Relaxed surfaces of BeW4B4 (C2/m)

Miller indices refer to the conventional cell with roughly a = 8.4 Å, b = 3.1 Å, c = 7.3 Å, beta = 109.3°. A slab's termination, or an adsorbate's site, needn't be the most stable one. Unless it was free, the lattice is the bulk crystal's, which may come from another functional.

A (11-2) slab (40 B, 10 Be and 40 W atoms), relaxed in r2SCAN:
90
Lattice="4.477 0 0 0.4573 16.9154 0 0 0 26.7029" pbc="T T F"
Be 0.523 16.833 7.569
B 3.756 15.293 7.826
B 3.618 6.915 7.925
B 2.404 2.595 8.241
B 1.33 3.979 8.325
W 3.531 4.621 8.344
B 2.572 11.044 8.277
B 4.676 8.262 8.357
B 1.498 12.423 8.415
W 3.713 13.056 8.37
W 1.355 6.298 8.482
W 1.53 14.747 8.489
W 2.39 0.328 8.775
W 2.477 8.788 8.815
W 0.143 2.116 8.932
W 0.33 10.523 8.976
B 0.682 16.75 9.465
Be 3.671 6.758 9.844
Be 3.86 15.157 9.837
B 2.385 5.143 10.151
B 2.559 13.578 10.172
B 1.171 0.871 10.63
W 2.394 2.846 10.575
W 2.588 11.299 10.598
W 0.197 4.594 10.74
B 1.369 9.315 10.676
W 0.377 13.026 10.773
W 1.458 7.081 11.127
W 1.676 15.51 11.135
B 0.207 2.355 11.224
B 0.404 10.778 11.248
W 3.448 0.371 11.361
W 3.656 8.827 11.368
B 3.772 6.536 11.796
B 3.97 14.969 11.824
Be 2.492 4.95 12.147
Be 2.695 13.395 12.177
B 1.185 3.369 12.491
B 1.388 11.823 12.52
W 1.236 1.057 12.915
B 0.245 7.553 13.037
W 1.461 9.523 12.951
B 0.466 16.004 13.033
W 3.48 2.826 13.181
W 3.691 11.281 13.202
W 0.321 5.308 13.501
W 0.533 13.762 13.522
B 3.546 0.584 13.67
B 3.767 9.035 13.666
W 2.552 7.065 13.752
W 2.777 15.531 13.787
B 2.625 4.765 14.183
B 2.827 13.22 14.212
Be 1.318 3.193 14.526
Be 1.52 11.639 14.556
B 4.519 1.619 14.879
B 4.717 10.052 14.907
W 0.356 7.761 15.334
W 0.564 16.217 15.342
B 3.608 5.81 15.455
B 3.806 14.233 15.479
W 2.336 1.078 15.568
W 2.554 9.508 15.576
W 3.635 3.562 15.93
B 2.644 7.274 16.027
W 3.815 11.995 15.963
W 1.424 5.289 16.105
W 1.618 13.742 16.128
B 2.841 15.718 16.073
B 1.453 3.01 16.531
B 1.627 11.445 16.552
Be 0.152 1.432 16.866
Be 0.341 9.83 16.859
B 3.788 16.754 17.238
W 3.683 6.065 17.727
W 3.869 14.473 17.771
W 1.535 7.8 17.888
W 1.622 16.26 17.928
W 2.482 1.841 18.214
W 2.657 10.291 18.221
W 0.299 3.532 18.333
B 2.514 4.165 18.288
B 3.813 8.326 18.346
B 1.44 5.544 18.426
W 0.481 11.967 18.358
B 2.682 12.609 18.378
B 1.608 13.993 18.462
B 0.394 9.673 18.778
B 0.256 1.295 18.877
Be 3.946 16.671 19.133

A (11-2) slab (20 B, 5 Be and 20 W atoms), relaxed in r2SCAN with the first 15 atoms held:
45
Lattice="4.477 0 0 0.2287 8.4577 0 0 0 26.3646" pbc="T T F"
W 1.456 7.062 11.135
B 0.19 2.342 11.285
W 3.453 0.371 11.373
B 3.754 6.519 11.817
Be 2.455 4.944 12.155
B 1.155 3.369 12.493
W 1.227 1.059 12.937
B 0.242 7.546 13.025
W 3.453 2.826 13.176
W 0.331 5.305 13.527
B 3.541 0.585 13.678
W 2.556 7.071 13.765
B 2.628 4.762 14.209
Be 1.329 3.187 14.548
B 4.507 1.612 14.886
Be 0.297 8.4 7.58
B 3.538 6.868 7.822
B 2.38 2.609 8.248
B 1.304 3.991 8.339
W 3.504 4.623 8.354
W 1.319 6.31 8.486
W 2.389 0.344 8.786
W 0.123 2.127 8.967
B 0.456 8.306 9.474
Be 3.641 6.713 9.831
B 2.338 5.128 10.156
B 1.164 0.876 10.647
W 2.372 2.851 10.585
W 0.165 4.587 10.762
W 0.363 7.767 15.339
B 3.61 5.81 15.472
W 2.335 1.061 15.569
W 3.623 3.553 15.949
B 2.644 7.28 16.034
W 1.421 5.298 16.116
B 1.428 3.003 16.544
Be 0.13 1.389 16.846
W 3.68 6.072 17.741
W 1.546 7.816 17.892
W 2.454 1.852 18.216
W 0.286 3.535 18.342
B 2.502 4.178 18.301
B 3.825 8.344 18.349
B 1.432 5.558 18.435
B 0.185 1.245 18.771

A (112) slab (20 B, 5 Be and 20 W atoms), relaxed in r2SCAN:
45
Lattice="4.477 0 0 0.2035 9.6765 0 0 0 24.0717" pbc="T T F"
B 3.229 0.138 7.432
B 4.516 5.598 7.505
B 2.328 8.489 7.582
Be 3.289 2.131 7.719
W 4.53 7.873 7.763
W 1.135 3.594 7.869
B 3.438 4.238 7.865
W 1.014 0.775 8.043
W 2.273 6.201 8.112
B 2.089 2.245 9.481
B 3.356 7.593 9.613
W 3.257 0.227 9.745
W 4.558 5.617 9.838
Be 2.243 4.242 9.919
W 4.367 2.839 10.082
W 1.194 8.224 10.131
B 1.092 0.871 10.27
B 2.388 6.239 10.383
B 0.934 4.31 11.587
B 2.038 0.007 11.676
W 2.117 2.319 11.825
W 3.457 7.752 11.889
Be 1.1 6.32 12.036
W 4.358 0.644 12.247
W 3.221 4.889 12.182
B 4.437 2.957 12.395
B 1.267 8.331 12.484
B 4.29 6.401 13.688
B 0.905 2.093 13.802
W 1.007 4.416 13.941
W 2.107 0.124 13.989
W 2.12 7.023 14.234
Be 4.435 8.398 14.152
W 3.218 2.737 14.327
B 3.322 5.048 14.459
B 4.386 0.718 14.591
W 0.983 2.189 16.029
W 4.405 6.44 15.96
B 3.24 8.402 16.207
W 1.065 9.046 16.203
W 2.147 4.767 16.309
Be 3.185 0.832 16.353
B 4.35 4.151 16.489
B 3.245 2.825 16.639
B 2.162 7.042 16.566

A (001) slab (16 B, 4 Be and 16 W atoms), relaxed in r2SCAN:
36
Lattice="4.477 0 0 -2.2259 5.9368 0 0 0 28.3741" pbc="T T F"
Be -2.104 5.882 7.592
B 1.289 1.204 8.379
B 2.459 4.171 8.413
W 0.157 5.102 8.542
W 3.511 2.001 8.553
W 1.212 2.921 9.944
B -1.067 3.802 9.934
B 2.255 0.841 9.966
W -2.133 5.907 10.092
W 3.484 2.095 11.52
W 0.135 5.022 11.521
B 1.325 1.205 11.565
B 2.438 4.153 11.567
B 2.295 0.826 13.096
W 1.22 2.927 13.087
B -1.065 3.802 13.113
W -2.128 5.906 13.098
Be 3.573 2.039 14.183
Be 0.236 5.004 14.192
B 3.74 0.281 15.278
W 1.46 1.138 15.276
B 0.397 3.241 15.261
W 2.588 4.117 15.287
B 1.371 2.89 16.808
B -1.993 5.838 16.809
W 3.674 2.022 16.853
W 0.325 4.949 16.855
W 1.465 1.136 18.282
B 3.779 0.266 18.409
B 0.399 3.241 18.441
W 2.596 4.122 18.43
W 3.651 1.942 19.832
W 0.298 5.043 19.821
B 1.349 2.873 19.961
B -1.957 5.839 19.995
Be 1.436 1.162 20.783

A (31-1) slab (20 B, 5 Be and 20 W atoms), relaxed in r2SCAN:
45
Lattice="6.3404 0 0 -2.2228 6.8182 0 0 0 23.9965" pbc="T T F"
B 5.683 1.034 7.43
B -0.077 2.629 7.461
B -0.681 4.207 7.471
Be 3.945 0.019 7.703
B -0.058 5.774 7.686
W 1.596 1.168 7.764
W 1.575 4.166 7.844
W 4.001 2.617 7.997
W 4.007 5.694 8.061
B 3.284 1.001 9.462
B 3.311 4.122 9.545
W 5.625 1.013 9.734
W -0.686 4.096 9.812
Be -0.618 6.726 9.862
W 1.627 2.593 10.012
W 1.672 5.64 10.094
B 3.989 2.536 10.258
B 3.998 5.636 10.318
B 0.904 0.966 11.559
B 0.913 4.092 11.634
W 3.218 0.999 11.828
W 3.233 4.041 11.888
Be 3.305 6.703 11.998
W -0.74 2.547 12.109
W -0.726 5.59 12.169
B 1.579 2.497 12.363
B 1.589 5.623 12.437
B 4.834 0.953 13.678
B 4.844 4.052 13.738
W 0.82 0.948 13.902
W 0.865 3.996 13.985
Be 0.888 6.681 14.135
W 3.178 2.492 14.184
W 3.208 5.576 14.262
B 5.522 2.467 14.451
B -0.792 5.588 14.534
W 4.825 0.895 15.936
W 4.832 3.971 15.999
W 0.918 2.423 16.152
W 0.897 5.421 16.233
B 2.55 0.814 16.311
Be -1.453 6.57 16.294
B 3.174 2.382 16.525
B 2.57 3.96 16.535
B 3.15 5.554 16.567
